Relaxed structures: P63/mmc MnAs(10-10) on P63/mmc Mg(0001)

6 cells of MnAs(10-10) on 15 of Mg(0001), with [0001] along [7-5-20]; the film is strained by +2.4% and −1.7% in the plane and −0.4% along its normal. The learned potential PET-MAD placed the film on the substrate, for up to three pairs of terminations. DFT then relaxed up to 6 Å on each side of the interface, with the rest of the substrate held and the rest of the film rigid, and the same atoms of each slab alone.

The interface (48 As, 75 Mg and 48 Mn atoms), relaxed in r2SCAN+rVV10:
171
Lattice="-3.1418 10.8834 0 -10.9962 -2.7208 0 0 0 38.4" pbc="T T F"
Mg -9.425 -1.814 7.176
Mg -10.996 0.907 7.176
Mg -7.854 0.907 7.176
Mg -4.712 0.907 7.176
Mg -1.571 0.907 7.176
Mg -12.567 3.628 7.176
Mg -9.425 3.628 7.176
Mg -6.283 3.628 7.176
Mg -3.142 3.628 7.176
Mg -10.996 6.349 7.176
Mg -7.854 6.349 7.176
Mg -4.713 6.349 7.176
Mg -9.425 9.07 7.176
Mg -6.283 9.07 7.176
Mg -3.142 9.07 7.176
Mg -10.995 -0.908 9.793
Mg -7.853 -0.908 9.793
Mg -4.711 -0.908 9.793
Mg -9.424 1.813 9.793
Mg -6.282 1.813 9.793
Mg -3.14 1.813 9.793
Mg -10.995 4.534 9.793
Mg -7.853 4.534 9.793
Mg -4.711 4.534 9.793
Mg -1.57 4.534 9.793
Mg -12.566 7.255 9.793
Mg -9.424 7.255 9.793
Mg -6.282 7.255 9.793
Mg -3.14 7.255 9.793
Mg -4.711 9.975 9.793
Mg -9.425 -1.814 12.39
Mg -10.996 0.907 12.39
Mg -7.854 0.907 12.39
Mg -4.713 0.907 12.39
Mg -1.571 0.907 12.39
Mg -12.567 3.628 12.39
Mg -9.425 3.628 12.39
Mg -6.283 3.628 12.39
Mg -3.142 3.628 12.39
Mg -10.996 6.349 12.39
Mg -7.854 6.349 12.39
Mg -4.713 6.349 12.39
Mg -9.425 9.07 12.39
Mg -6.283 9.069 12.39
Mg -3.142 9.069 12.39
Mg -6.297 1.82 14.771
Mg -3.104 1.835 14.79
Mg -10.95 -0.864 14.902
Mg -10.965 4.594 14.95
Mg -3.092 7.24 14.948
Mg -12.656 7.291 14.909
Mg -4.698 -0.997 15.006
Mg -7.83 -0.899 14.962
Mg -9.479 1.872 14.997
Mg -1.604 4.52 15.046
Mg -6.307 7.185 15.011
Mg -9.462 7.27 14.955
Mg -7.847 4.456 15.099
Mg -4.732 9.832 15.092
Mg -4.743 4.458 15.203
Mg -4.657 1.08 17.07
Mg -1.667 0.992 17.204
Mg -7.637 1.136 17.278
Mg -11.318 6.534 17.398
Mg -9.444 -1.701 17.509
Mg -12.257 3.571 17.504
Mg -8.223 6.259 17.515
Mg -4.556 6.54 17.524
Mg -10.94 0.886 17.589
Mg -9.492 9.158 17.731
Mg -3.049 3.755 17.856
Mg -6.469 9.115 18.003
Mg -6.072 3.768 18.391
Mg -3.424 9.699 18.535
Mg -9.296 3.189 18.586
As -8.641 0.089 19.439
As -6.454 6.514 19.418
As -2.764 7.301 19.426
As -1.343 2.133 19.498
As -10.126 5.564 19.471
As -4.994 1.093 19.571
Mn -2.68 0.151 20.507
Mn -8.718 7.437 20.53
Mn -10.057 -1.675 20.6
Mn -6.378 -0.742 20.649
Mn -7.211 1.95 20.599
Mn -11.581 3.766 20.623
Mn -4.253 5.548 20.561
Mn -12.349 6.452 20.598
Mn -5.067 8.264 20.64
Mn -10.807 1.061 20.668
Mn -3.542 2.851 20.701
Mn -7.897 4.73 20.66
As -9.373 2.873 21.63
As -5.725 3.771 21.621
As -2.05 4.669 21.619
As -10.945 8.304 21.591
As -7.282 9.237 21.586
As -3.615 10.101 21.579
As -8.335 6.077 22.749
As -4.652 6.907 22.745
As -10.42 -0.326 22.762
As -6.777 0.611 22.768
As -3.079 1.457 22.756
As -11.99 5.119 22.759
Mn -8.194 -1.23 23.773
Mn -4.544 -0.327 23.778
Mn -0.86 0.572 23.771
Mn -8.993 1.504 23.784
Mn -5.306 2.411 23.777
Mn -1.657 3.306 23.774
Mn -9.758 4.225 23.778
Mn -6.12 5.122 23.778
Mn -2.437 6.023 23.777
Mn -10.557 6.949 23.768
Mn -6.872 7.863 23.759
Mn -3.224 8.75 23.761
As -11.209 2.403 24.853
As -7.543 3.31 24.853
As -3.878 4.217 24.853
As -12.779 7.845 24.853
As -9.114 8.752 24.853
As -5.449 9.659 24.853
As -8.59 0.136 25.928
As -4.925 1.043 25.928
As -1.26 1.95 25.928
As -10.161 5.577 25.928
As -6.496 6.484 25.928
As -2.831 7.391 25.928
Mn -10.03 -1.678 27.002
Mn -6.365 -0.771 27.002
Mn -2.7 0.136 27.002
Mn -10.816 1.043 27.002
Mn -7.15 1.95 27.002
Mn -3.485 2.857 27.002
Mn -11.601 3.764 27.002
Mn -7.936 4.67 27.002
Mn -4.271 5.577 27.002
Mn -12.387 6.484 27.002
Mn -8.721 7.391 27.002
Mn -5.056 8.298 27.002
As -9.376 2.857 28.077
As -5.71 3.764 28.077
As -2.045 4.67 28.077
As -10.947 8.298 28.077
As -7.281 9.205 28.077
As -3.616 10.112 28.077
As -10.423 -0.318 29.152
As -6.758 0.589 29.152
As -3.092 1.496 29.152
As -11.994 5.124 29.152
As -8.329 6.031 29.152
As -4.663 6.938 29.152
Mn -8.198 -1.225 30.226
Mn -4.532 -0.318 30.226
Mn -0.867 0.589 30.226
Mn -8.983 1.496 30.226
Mn -5.318 2.403 30.226
Mn -1.652 3.31 30.226
Mn -9.769 4.217 30.226
Mn -6.103 5.124 30.226
Mn -2.438 6.031 30.226
Mn -10.554 6.938 30.226
Mn -6.889 7.845 30.226
Mn -3.223 8.752 30.226
As -11.209 2.403 31.301
As -7.543 3.31 31.301
As -3.878 4.217 31.301
As -12.779 7.845 31.301
As -9.114 8.752 31.301
As -5.449 9.659 31.301

The strained slab of P63/mmc MnAs(10-10) alone (48 As and 48 Mn atoms), relaxed in r2SCAN+rVV10:
96
Lattice="-3.1418 10.8834 0 -10.9962 -2.7208 0 0 0 25.6" pbc="T T F"
As -8.609 0.085 6.913
As -4.943 0.992 6.913
As -1.278 1.899 6.913
As -10.18 5.527 6.913
As -6.514 6.434 6.913
As -2.849 7.341 6.913
Mn -10.06 -1.671 8.007
Mn -6.394 -0.764 8.007
Mn -2.729 0.143 8.007
Mn -10.823 0.934 8.006
Mn -7.158 1.841 8.006
Mn -3.492 2.748 8.006
Mn -11.63 3.771 8.007
Mn -7.965 4.678 8.007
Mn -4.3 5.585 8.007
Mn -12.394 6.376 8.006
Mn -8.729 7.283 8.006
Mn -5.063 8.19 8.006
As -9.395 2.806 8.947
As -5.729 3.713 8.947
As -2.064 4.62 8.947
As -10.966 8.248 8.947
As -7.3 9.155 8.947
As -3.635 10.062 8.947
As -10.442 -0.368 10.184
As -6.777 0.539 10.184
As -3.111 1.446 10.184
As -12.013 5.074 10.184
As -8.348 5.981 10.184
As -4.682 6.888 10.184
Mn -8.217 -1.284 11.18
Mn -4.551 -0.377 11.18
Mn -0.886 0.53 11.18
Mn -9.003 1.455 11.181
Mn -5.337 2.362 11.181
Mn -1.672 3.269 11.181
Mn -9.787 4.157 11.18
Mn -6.122 5.064 11.18
Mn -2.457 5.971 11.18
Mn -10.574 6.897 11.181
Mn -6.908 7.804 11.181
Mn -3.243 8.711 11.181
As -11.228 2.353 12.263
As -7.562 3.26 12.263
As -3.897 4.167 12.263
As -12.799 7.794 12.263
As -9.133 8.701 12.263
As -5.468 9.608 12.263
As -8.61 0.085 13.337
As -4.944 0.992 13.337
As -1.279 1.899 13.337
As -10.181 5.527 13.337
As -6.515 6.434 13.337
As -2.85 7.341 13.337
Mn -10.05 -1.729 14.412
Mn -6.384 -0.822 14.412
Mn -2.719 0.085 14.412
Mn -10.835 0.992 14.412
Mn -7.17 1.899 14.412
Mn -3.504 2.806 14.412
Mn -11.62 3.713 14.412
Mn -7.955 4.62 14.412
Mn -4.29 5.527 14.412
Mn -12.406 6.434 14.412
Mn -8.74 7.341 14.412
Mn -5.075 8.248 14.412
As -9.395 2.806 15.487
As -5.73 3.713 15.487
As -2.064 4.62 15.487
As -10.966 8.248 15.487
As -7.301 9.155 15.487
As -3.635 10.062 15.487
As -10.442 -0.368 16.561
As -6.777 0.539 16.561
As -3.111 1.446 16.561
As -12.013 5.074 16.561
As -8.348 5.981 16.561
As -4.682 6.887 16.561
Mn -8.217 -1.275 17.636
Mn -4.551 -0.368 17.636
Mn -0.886 0.539 17.636
Mn -9.002 1.446 17.636
Mn -5.337 2.353 17.636
Mn -1.671 3.26 17.636
Mn -9.788 4.167 17.636
Mn -6.122 5.074 17.636
Mn -2.457 5.981 17.636
Mn -10.573 6.887 17.636
Mn -6.908 7.794 17.636
Mn -3.242 8.701 17.636
As -11.228 2.353 18.711
As -7.562 3.26 18.711
As -3.897 4.167 18.711
As -12.799 7.794 18.711
As -9.133 8.701 18.711
As -5.468 9.608 18.711
